Relaxed structures: GaP0.3125Sb0.6875/In0.0625Al0.9375P on In0.082Ga0.918As(110)

Each layer is strained to the substrate's lattice, and an alloy is one quasirandom cell.

Bulk GaP0.3125Sb0.6875, strained in its (110) plane (16 Ga, 5 P and 11 Sb atoms), relaxed in r2SCAN+rVV10:
32
Lattice="8.0426 0 0 0 11.374 0 0 0 8.5412" pbc="T T T"
Ga 4.043 0.058 1.07
P 6.036 4.234 1.103
P 2.009 4.27 1.132
Ga 8.027 5.498 1.09
Sb 1.999 9.916 1.116
Sb 6.047 9.91 1.126
Ga 4.045 5.568 1.207
Ga 8.019 0.158 1.251
Ga 1.883 2.893 3.062
Sb 4.032 1.503 3.181
P 8.014 1.548 3.164
Ga 6.138 2.985 3.188
P 4.056 6.937 3.181
Sb 8.033 6.982 3.197
Ga 2.18 8.351 3.197
Ga 5.885 8.387 3.189
Ga 0.006 0.199 5.13
Ga 4.149 5.652 5.182
Ga 4.01 0.113 5.348
Sb 2.008 4.21 5.321
P 6.023 4.229 5.289
Ga 7.898 5.586 5.34
Sb 2.001 9.923 5.271
Sb 6.038 9.945 5.276
Sb 4.043 1.515 7.508
Sb 8.024 1.473 7.488
Ga 6.033 3.113 7.47
Sb 4.05 6.977 7.479
Sb 8.019 6.966 7.5
Ga 1.993 8.529 7.461
Ga 6.055 8.578 7.48
Ga 2.012 3.028 7.663

Bulk In0.0625Al0.9375P, strained in its (110) plane (In0.0625Al0.9375P), relaxed in r2SCAN+rVV10:
{"group": "Pmm2", "cell": {"a": 7.615, "b": 8.043, "c": 11.374}, "sites": [["Al", "1a", 0, 0, 0.4987], ["Al", "1b", 0, 0.5, 0.4984], ["Al", "1b", 0, 0.5, 0.9982], ["Al", "1c", 0.5, 0, 0.4988], ["Al", "1c", 0.5, 0, 0.9999], ["Al", "1d", 0.5, 0.5, 0.4978], ["Al", "1d", 0.5, 0.5, 0.9987], ["Al", "4i", 0.2515, 0.2515, 0.2505], ["Al", "4i", 0.2525, 0.252, 0.7464], ["In", "1a", 0, 0, 0.9962], ["P", "2e", 0.2501, 0, 0.6266], ["P", "2e", 0.2613, 0, 0.1342], ["P", "2f", 0.2499, 0.5, 0.1267], ["P", "2f", 0.2519, 0.5, 0.6245], ["P", "2g", 0, 0.2502, 0.3769], ["P", "2g", 0, 0.263, 0.8688], ["P", "2h", 0.5, 0.2496, 0.8769], ["P", "2h", 0.5, 0.2512, 0.3784]]}

A superlattice of the two layers (30 Al, 32 Ga, 2 In, 42 P and 22 Sb atoms), relaxed in r2SCAN:
128
Lattice="8.0426 0 0 0 11.374 0 0 0 32.3131" pbc="T T T"
Ga 4.027 0.143 0.896
Ga 8.038 5.582 0.913
P 2.008 4.277 1.027
Sb 6.041 9.955 1.027
P 6.037 4.267 1.086
Ga 4.031 5.645 1.098
Sb 2 9.955 1.092
Ga 8.027 0.229 1.179
Ga 1.886 2.954 3.006
Sb 4.042 1.547 3.068
P 8.013 1.6 3.113
P 4.061 6.993 3.105
Sb 8.028 7.033 3.077
Ga 5.882 8.471 3.128
Ga 6.142 3.058 3.179
Ga 2.181 8.409 3.179
Ga 0.009 0.248 5.072
Ga 4.154 5.718 5.113
Ga 7.906 5.657 5.249
Sb 6.04 9.995 5.239
Ga 4.011 0.17 5.255
Sb 2.016 4.272 5.262
P 6.028 4.298 5.257
Sb 2.003 9.973 5.253
Sb 8.026 1.535 7.411
Sb 4.045 1.562 7.437
Ga 6.032 3.17 7.426
Sb 4.054 7.038 7.413
Sb 8.024 7.026 7.433
Ga 1.999 8.591 7.449
Ga 6.058 8.639 7.453
Ga 2.017 3.084 7.604
Ga 4.048 0.122 9.564
P 2.013 4.329 9.614
P 6.037 4.296 9.59
Ga 8.03 5.559 9.574
Sb 2.003 9.976 9.645
Ga 8.02 0.217 9.697
Ga 4.047 5.629 9.674
Sb 6.049 9.965 9.65
P 8.016 1.607 11.597
Ga 1.881 2.962 11.553
P 4.059 7.001 11.642
Sb 4.034 1.57 11.684
Ga 6.146 3.05 11.673
Sb 8.037 7.021 11.708
Ga 2.178 8.404 11.73
Ga 5.895 8.44 11.728
Ga 0.006 0.22 13.514
Ga 4.152 5.725 13.629
Ga 4.013 0.165 13.846
Sb 2.017 4.277 13.823
P 6.026 4.304 13.774
Sb 2.004 9.966 13.816
Sb 6.039 9.983 13.834
Ga 7.905 5.678 13.9
Sb 8.02 1.521 15.794
Ga 6.006 3.131 15.904
Sb 4.05 7.034 15.914
Sb 4.057 1.448 16.082
Ga 2.036 3.017 16.123
Sb 8.011 7.082 16.082
Ga 2.025 8.627 16.072
Ga 6.01 8.686 16.124
P 6.031 4.241 18.055
P 2.009 4.259 18.141
Al 4.029 5.57 18.139
P 2.102 9.851 18.092
In 8.033 11.283 18.057
Al 8.032 5.559 18.214
P 5.934 9.858 18.151
Al 4.026 11.249 18.204
P 4.015 1.394 20.031
Al 2.019 2.778 20.01
Al 6.018 2.773 19.96
P 0 7.08 20.038
P 4.018 7.056 20.008
Al 2.021 8.428 19.995
Al 6.019 8.416 20.022
P 0 1.469 20.062
P 2.017 4.248 21.896
P 6.02 4.243 21.863
Al 4.019 5.604 21.895
Al 8.04 5.612 21.914
P 2.007 9.918 21.881
P 6.032 9.919 21.893
Al 4.019 11.3 21.915
Al 8.04 11.316 21.89
P 8.04 1.468 23.72
P 4.019 1.392 23.803
Al 2.02 2.795 23.789
Al 6.018 2.797 23.774
P 4.02 7.043 23.791
P 8.039 7.069 23.802
Al 2.023 8.43 23.766
Al 6.015 8.431 23.772
P 2.008 4.227 25.71
P 6.031 4.226 25.706
Al 4.02 5.611 25.716
Al 8.04 5.615 25.698
P 2.112 9.832 25.683
P 5.926 9.833 25.683
Al 4.02 11.299 25.692
In 8.04 11.285 25.733
P 4.02 1.381 27.59
Al 2.024 2.785 27.626
Al 6.015 2.788 27.634
P 4.021 7.05 27.639
P 8.04 7.085 27.581
Al 2.026 8.443 27.602
Al 6.013 8.443 27.597
P 8.041 1.466 27.754
Al -0.001 5.592 29.444
P 6.027 4.248 29.524
P 2.013 4.251 29.501
Al 4.019 5.596 29.532
P 2.008 9.927 29.487
P 6.032 9.926 29.477
Al 4.021 11.314 29.497
Al 8.041 11.322 29.598
P 4.018 1.507 31.312
P 0.002 7.015 31.321
Al 1.998 8.371 31.303
Al 6.043 8.352 31.274
Al 2.01 2.842 31.423
P 4.018 7.031 31.433
P 0.003 1.481 31.472
Al 6.032 2.835 31.457
